Relaxed structures from a DFT study of O on As's site next to Si on Ga's site in GaAs (F-43m)

They can include metastable forms, forms that only their symmetry keeps from distorting, and reference structures, such as a clean host or a free molecule. Many lattices were held, and may come from another functional. Learned potentials proposed many of the starting structures, and made any amorphous part.

A supercell with the defect (107 As, 107 Ga, 1 O and 1 Si atoms), relaxed in r2SCAN:
216
Lattice="0 0 -17.0037 17.0042 0 0 0 -17.0043 0" pbc="T T T"
Ga 5.738 -16.99 -16.988
Ga 14.169 -14.185 -17.002
Ga 5.678 -5.666 -17
Ga 11.312 -5.697 -16.996
Ga 14.094 -2.886 -16.952
Ga 8.519 -2.842 -16.996
As 1.308 -15.823 -15.814
As 1.461 -4.076 -15.762
As 7.117 -15.561 -15.574
As 12.743 -15.587 -15.585
As 4.217 -12.805 -15.613
As 15.594 -12.771 -15.596
As 9.928 -12.74 -15.583
As 1.416 -9.92 -15.591
As 7.057 -9.931 -15.589
As 12.77 -9.917 -15.586
As 4.242 -7.071 -15.598
As 9.899 -7.109 -15.579
As 15.608 -7.061 -15.592
As 7.093 -4.253 -15.585
As 4.3 -1.37 -15.586
As 9.921 -1.417 -15.579
As 15.531 -1.443 -15.605
As 12.692 -4.289 -15.549
Ga 0.015 -14.295 -14.292
Ga 2.821 -5.57 -14.268
Ga 2.787 -16.987 -14.235
Ga 5.657 -14.171 -14.17
Ga 11.338 -14.166 -14.164
Ga 2.822 -11.364 -14.185
Ga 8.494 -11.332 -14.171
Ga 14.187 -11.345 -14.17
Ga 0.006 -8.49 -14.175
Ga 5.649 -8.499 -14.171
Ga 11.342 -8.51 -14.167
Ga 8.498 -5.678 -14.16
Ga 14.172 -5.674 -14.164
Ga 0 -2.819 -14.226
Ga 5.677 -2.838 -14.172
Ga 8.513 0.001 -14.159
Ga 14.162 -0.001 -14.177
Ga 11.312 -2.841 -14.141
As 4.221 -15.596 -12.785
As 15.594 -15.599 -12.77
As 1.394 -12.817 -12.816
As 7.077 -12.752 -12.754
As 12.763 -12.754 -12.75
As 4.235 -9.927 -12.762
As 9.918 -9.921 -12.752
As 15.599 -9.919 -12.754
As 1.431 -7.034 -12.804
As 4.242 -4.24 -12.767
As 15.608 -4.246 -12.777
As 1.414 -1.417 -12.779
As 7.083 -1.414 -12.753
As 12.752 -1.422 -12.751
As 9.927 -15.585 -12.741
As 7.072 -7.088 -12.75
As 12.757 -7.091 -12.747
As 9.899 -4.259 -12.729
Ga 2.823 -14.176 -11.354
Ga 0.009 -11.364 -11.358
Ga 2.825 -8.483 -11.355
Ga 5.643 0 -11.354
Ga 8.497 -14.169 -11.335
Ga 14.191 -14.174 -11.341
Ga 5.66 -11.331 -11.338
Ga 11.34 -11.337 -11.337
Ga 8.5 -8.501 -11.337
Ga 14.178 -8.507 -11.331
Ga 0.006 -5.663 -11.348
Ga 5.649 -5.667 -11.339
Ga 11.342 -5.671 -11.328
Ga 2.822 -2.827 -11.347
Ga 8.484 -2.835 -11.32
Ga 14.188 -2.835 -11.347
Ga 0.005 -0.008 -11.347
Ga 11.35 -0.001 -11.324
As 1.416 -15.591 -9.921
As 7.068 -15.588 -9.929
As 12.782 -15.591 -9.91
As 4.238 -12.753 -9.928
As 9.921 -12.753 -9.92
As 15.602 -12.761 -9.912
As 1.416 -9.921 -9.917
As 7.081 -9.918 -9.921
As 12.757 -9.921 -9.917
As 4.235 -7.076 -9.911
As 9.918 -7.086 -9.917
As 15.599 -7.084 -9.919
As 12.77 -4.252 -9.921
As 1.416 -4.247 -9.918
As 7.056 -4.249 -9.907
As 4.241 -1.417 -9.921
As 9.918 -1.418 -9.918
As 15.596 -1.417 -9.918
Ga 8.493 -17 -8.515
Ga 0.011 -14.185 -8.481
Ga 5.66 -14.16 -8.51
Ga 11.351 -14.168 -8.51
Ga 2.829 -11.358 -8.48
Ga 8.504 -11.333 -8.506
Ga 14.181 -11.335 -8.503
Ga 0.009 -8.48 -8.474
Ga 5.66 -8.5 -8.507
Ga 11.34 -8.501 -8.501
Ga 2.822 -5.653 -8.475
Ga 8.494 -5.667 -8.506
Ga 14.187 -5.668 -8.494
Ga 0.003 -2.832 -8.493
Ga 5.638 -2.831 -8.481
Ga 11.35 -2.833 -8.509
Ga 2.826 -0.006 -8.499
Ga 14.201 -0.004 -8.476
As 4.251 -15.59 -7.087
As 9.914 -15.582 -7.105
As 12.765 -12.752 -7.086
As 7.079 -12.746 -7.092
As 4.238 -9.91 -7.085
As 9.921 -9.918 -7.085
As 15.602 -9.926 -7.077
As 7.077 -7.084 -7.086
As 12.763 -7.088 -7.085
As 9.928 -4.255 -7.099
As 15.594 -4.241 -7.067
As 1.42 -1.418 -7.068
As 7.087 -1.42 -7.088
As 12.758 -1.416 -7.082
As 15.631 -15.604 -7.034
As 1.438 -12.812 -7.026
As 1.394 -7.022 -7.022
As 4.217 -4.224 -7.033
Ga 5.707 -16.964 -5.69
Ga 11.321 -17.001 -5.689
Ga 8.519 -14.15 -5.688
Ga 14.181 -14.174 -5.665
Ga 0.011 -11.357 -5.654
Ga 5.66 -11.328 -5.678
Ga 11.351 -11.328 -5.67
Ga 2.823 -8.484 -5.663
Ga 8.497 -8.503 -5.669
Ga 14.191 -8.497 -5.665
Ga 5.657 -5.668 -5.668
Ga 11.338 -5.673 -5.672
Ga 8.522 -2.834 -5.684
Ga 14.169 -2.836 -5.652
Ga 2.856 -14.261 -5.578
Ga 2.772 -2.832 -5.581
Ga 0.025 -0.046 -5.589
Ga 0.014 -5.545 -5.543
As 7.121 -15.574 -4.265
As 12.703 -15.558 -4.28
As 9.915 -12.733 -4.256
As 7.068 -9.909 -4.251
As 9.927 -7.097 -4.253
As 7.117 -4.264 -4.278
As 12.743 -4.253 -4.251
As 4.315 -1.398 -4.252
As 9.924 -1.418 -4.258
As 4.251 -12.751 -4.248
As 15.631 -12.805 -4.234
As 1.416 -9.917 -4.247
As 12.782 -9.929 -4.247
As 4.221 -7.053 -4.242
As 15.594 -7.068 -4.239
As 15.551 -1.409 -4.209
As 1.537 -15.79 -4.048
As 1.308 -4.023 -4.015
Ga 14.107 -16.964 -2.875
Ga 5.707 -14.148 -2.874
Ga 2.787 -5.602 -2.851
Ga 8.523 -17 -2.838
Ga 0.026 -14.249 -2.788
Ga 11.321 -14.149 -2.837
Ga 14.201 -11.363 -2.83
Ga 2.827 -11.339 -2.828
Ga 8.493 -11.323 -2.838
Ga 0.005 -8.491 -2.826
Ga 5.643 -8.484 -2.835
Ga 11.35 -8.514 -2.833
Ga 8.513 -5.679 -2.835
Ga 14.162 -5.661 -2.833
Ga 5.738 -2.85 -2.848
Ga 11.336 -2.832 -2.828
Si 3.059 -0.195 -2.64
Ga 16.893 -2.406 -2.371
O 2.512 -1.275 -1.563
As 4.3 -4.253 -1.464
As 4.315 -15.587 -1.436
As 9.924 -15.58 -1.416
As 15.55 -15.629 -1.425
As 1.42 -12.771 -1.416
As 12.758 -12.756 -1.418
As 7.087 -12.75 -1.414
As 4.241 -9.917 -1.417
As 9.918 -9.92 -1.416
As 15.596 -9.92 -1.417
As 1.414 -7.059 -1.417
As 7.083 -7.085 -1.421
As 12.753 -7.087 -1.412
As 9.921 -4.259 -1.417
As 15.531 -4.233 -1.392
As 7.119 -1.417 -1.417
As 12.748 -1.419 -1.415
Ga 16.893 -0.461 -0.427
Ga 3.008 -2.62 -0.215
Ga 2.772 -14.257 -0.002
Ga 8.522 -14.155 0
Ga 5.638 -11.357 -0.003
Ga 0.003 -11.345 -0.002
Ga 11.35 -11.329 -0.001
Ga 2.822 -8.491 -0.008
Ga 8.484 -8.518 0.001
Ga 14.188 -8.492 0.001
Ga 0 -5.612 -0.015
Ga 11.336 -0.006 -0.002
